Relaxed structures: Fm-3m PtIn2(111) on F-43m ZnSe(110)

5 cells of PtIn2(111) on 4 of ZnSe(110), with [1-21] along [1-10]; the film is strained by +2.1% and +0.0% in the plane and −1.1% along its normal. The learned potential PET-MAD placed the film on the substrate, for up to three pairs of terminations. DFT then relaxed up to 6 Å on each side of the interface, with the rest of the substrate held and the rest of the film rigid, and the same atoms of each slab alone.

The interface (40 In, 20 Pt, 40 Se and 40 Zn atoms), relaxed in r2SCAN+rVV10:
140
Lattice="-7.9828 0 0 -3.9914 -11.2894 0 0 0 46.08" pbc="T T F"
Se -7.986 -6.933 6.639
Se -3.995 -6.933 6.639
Se -7.986 -1.288 6.639
Se -3.995 -1.288 6.639
Zn -9.983 -8.054 7.271
Zn -5.992 -8.054 7.271
Zn -5.992 -2.409 7.271
Zn -2 -2.409 7.271
Zn -7.982 -5.657 8.708
Zn -3.991 -5.657 8.708
Zn -7.982 -0.012 8.708
Zn -3.991 -0.012 8.708
Se -9.979 -9.882 8.809
Se -5.988 -9.882 8.809
Se -5.988 -4.237 8.809
Se -1.996 -4.237 8.809
Zn -9.977 -8.457 10.807
Zn -5.986 -8.457 10.807
Se -7.982 -7.038 10.764
Se -3.991 -7.038 10.764
Zn -5.986 -2.812 10.807
Zn -1.994 -2.812 10.807
Se -7.982 -1.393 10.764
Se -3.991 -1.393 10.764
Se -9.979 -9.878 12.777
Se -5.987 -9.878 12.777
Zn -7.983 -5.645 12.777
Zn -3.991 -5.645 12.777
Se -5.987 -4.234 12.777
Se -1.996 -4.234 12.777
Zn -3.991 0 12.777
Zn 0 0 12.777
Zn -9.979 -8.467 14.773
Zn -5.987 -8.467 14.773
Se -7.983 -7.056 14.773
Se -3.991 -7.056 14.773
Zn -5.987 -2.822 14.773
Zn -1.996 -2.822 14.773
Se -7.983 -1.411 14.773
Se -3.991 -1.411 14.773
Se -9.979 -9.878 16.768
Se -5.987 -9.878 16.768
Zn -7.983 -5.645 16.768
Zn -3.991 -5.645 16.768
Se -5.987 -4.234 16.768
Se -1.996 -4.234 16.768
Zn -3.991 0 16.768
Zn 0 0 16.768
Zn -9.979 -8.467 18.764
Zn -5.987 -8.467 18.764
Se -7.983 -7.056 18.764
Se -3.991 -7.056 18.764
Zn -5.987 -2.822 18.764
Zn -1.996 -2.822 18.764
Se -7.983 -1.411 18.764
Se -3.991 -1.411 18.764
Zn -7.973 -11.271 20.717
Se -9.983 -9.908 20.72
Se -5.994 -4.263 20.729
Se -1.979 -4.245 20.731
Se -5.983 -9.863 20.75
Zn -7.986 -5.687 20.81
Zn -3.979 -5.642 20.789
Zn -0.011 -0.023 20.806
Zn -9.948 -8.469 22.659
Zn -5.995 -8.312 22.661
Zn -6.016 -2.837 22.706
Zn -1.947 -2.821 22.694
Se -3.998 -1.465 22.666
Se -3.929 -7.057 22.798
Se -7.959 -1.407 22.85
Se -8.027 -6.996 22.88
Zn -8.036 -10.964 24.217
Se -5.922 -9.935 24.483
Se -5.931 -4.476 24.511
Se -10.016 -9.803 24.733
Se -2.176 -4.138 24.694
Zn -8.105 -5.447 25.017
Zn -7.987 -0.189 25.049
Zn -3.951 -6.112 25.113
In -9.56 -7.173 26.798
In -1.642 -2.575 26.838
In -5.588 -9.249 27.004
In -5.584 -4.673 27.118
In -5.575 -0.278 27.065
Pt -4.189 -6.973 27.555
Pt -0.253 -0.355 27.592
Pt -8.255 -4.892 27.739
Pt -8.245 -9.309 27.927
Pt -4.231 -2.464 27.903
In -10.939 -9.29 28.609
In -6.837 -7.053 28.609
In -2.869 -4.777 28.636
In -6.982 -2.569 28.645
In -2.823 -0.256 28.619
In -4.255 -7.058 30.394
In -0.271 -0.273 30.425
In -8.263 -4.809 30.504
In -8.271 -9.308 30.6
In -4.261 -2.55 30.58
Pt -6.887 -7.035 31.348
Pt -10.924 -9.316 31.36
Pt -2.926 -4.819 31.375
Pt -6.916 -2.528 31.37
Pt -2.911 -0.278 31.355
In -5.562 -9.307 32.248
In -9.554 -7.049 32.248
In -5.562 -4.792 32.248
In -1.571 -2.534 32.248
In -5.562 -0.276 32.248
In -10.907 -9.307 34.111
In -6.915 -7.049 34.111
In -2.924 -4.791 34.111
In -6.915 -2.533 34.111
In -2.924 -0.276 34.111
Pt -5.573 -9.307 35.002
Pt -9.564 -7.049 35.002
Pt -5.573 -4.791 35.002
Pt -1.581 -2.533 35.002
Pt -5.573 -0.275 35.002
In -8.219 -9.306 35.885
In -4.228 -7.048 35.885
In -8.219 -4.79 35.885
In -4.228 -2.532 35.885
In -0.236 -0.274 35.885
In -5.58 -9.309 37.752
In -9.571 -7.051 37.752
In -5.58 -4.794 37.752
In -1.588 -2.536 37.752
In -5.58 -0.278 37.752
Pt -8.231 -9.311 38.635
Pt -4.24 -7.053 38.635
Pt -8.231 -4.795 38.635
Pt -4.24 -2.537 38.635
Pt -0.248 -0.279 38.635
In -10.883 -9.309 39.436
In -6.892 -7.051 39.436
In -2.9 -4.793 39.436
In -6.892 -2.535 39.436
In -2.9 -0.278 39.436

The strained slab of Fm-3m PtIn2(111) alone (40 In and 20 Pt atoms), relaxed in r2SCAN+rVV10:
60
Lattice="-7.9828 0 0 -3.9914 -11.2894 0 0 0 25.6" pbc="T T F"
In -5.622 -9.32 6.555
In -9.613 -7.062 6.555
In -5.622 -4.805 6.555
In -1.63 -2.547 6.555
In -5.622 -0.289 6.555
Pt -8.283 -9.32 7.368
Pt -4.292 -7.062 7.368
Pt -8.283 -4.805 7.368
Pt -4.292 -2.547 7.368
Pt -0.3 -0.289 7.368
In -10.926 -9.318 8.222
In -6.935 -7.06 8.222
In -2.943 -4.802 8.222
In -6.935 -2.544 8.222
In -2.943 -0.286 8.222
In -8.283 -9.331 10.109
In -4.291 -7.073 10.109
In -8.283 -4.815 10.109
In -4.291 -2.557 10.109
In -0.3 -0.299 10.109
Pt -10.921 -9.319 10.968
Pt -6.93 -7.061 10.968
Pt -2.938 -4.803 10.968
Pt -6.93 -2.545 10.968
Pt -2.938 -0.287 10.968
In -5.586 -9.314 11.862
In -9.578 -7.056 11.862
In -5.586 -4.798 11.862
In -1.595 -2.54 11.862
In -5.586 -0.282 11.862
In -10.931 -9.313 13.725
In -6.939 -7.056 13.725
In -2.948 -4.798 13.725
In -6.939 -2.54 13.725
In -2.948 -0.282 13.725
Pt -5.596 -9.313 14.617
Pt -9.588 -7.055 14.617
Pt -5.596 -4.798 14.617
Pt -1.605 -2.54 14.617
Pt -5.596 -0.282 14.617
In -8.243 -9.312 15.499
In -4.252 -7.055 15.499
In -8.243 -4.797 15.499
In -4.252 -2.539 15.499
In -0.26 -0.281 15.499
In -5.603 -9.316 17.366
In -9.595 -7.058 17.366
In -5.603 -4.8 17.366
In -1.612 -2.542 17.366
In -5.603 -0.284 17.366
Pt -8.255 -9.317 18.249
Pt -4.264 -7.06 18.249
Pt -8.255 -4.802 18.249
Pt -4.264 -2.544 18.249
Pt -0.272 -0.286 18.249
In -10.907 -9.316 19.05
In -6.916 -7.058 19.05
In -2.924 -4.8 19.05
In -6.916 -2.542 19.05
In -2.924 -0.284 19.05
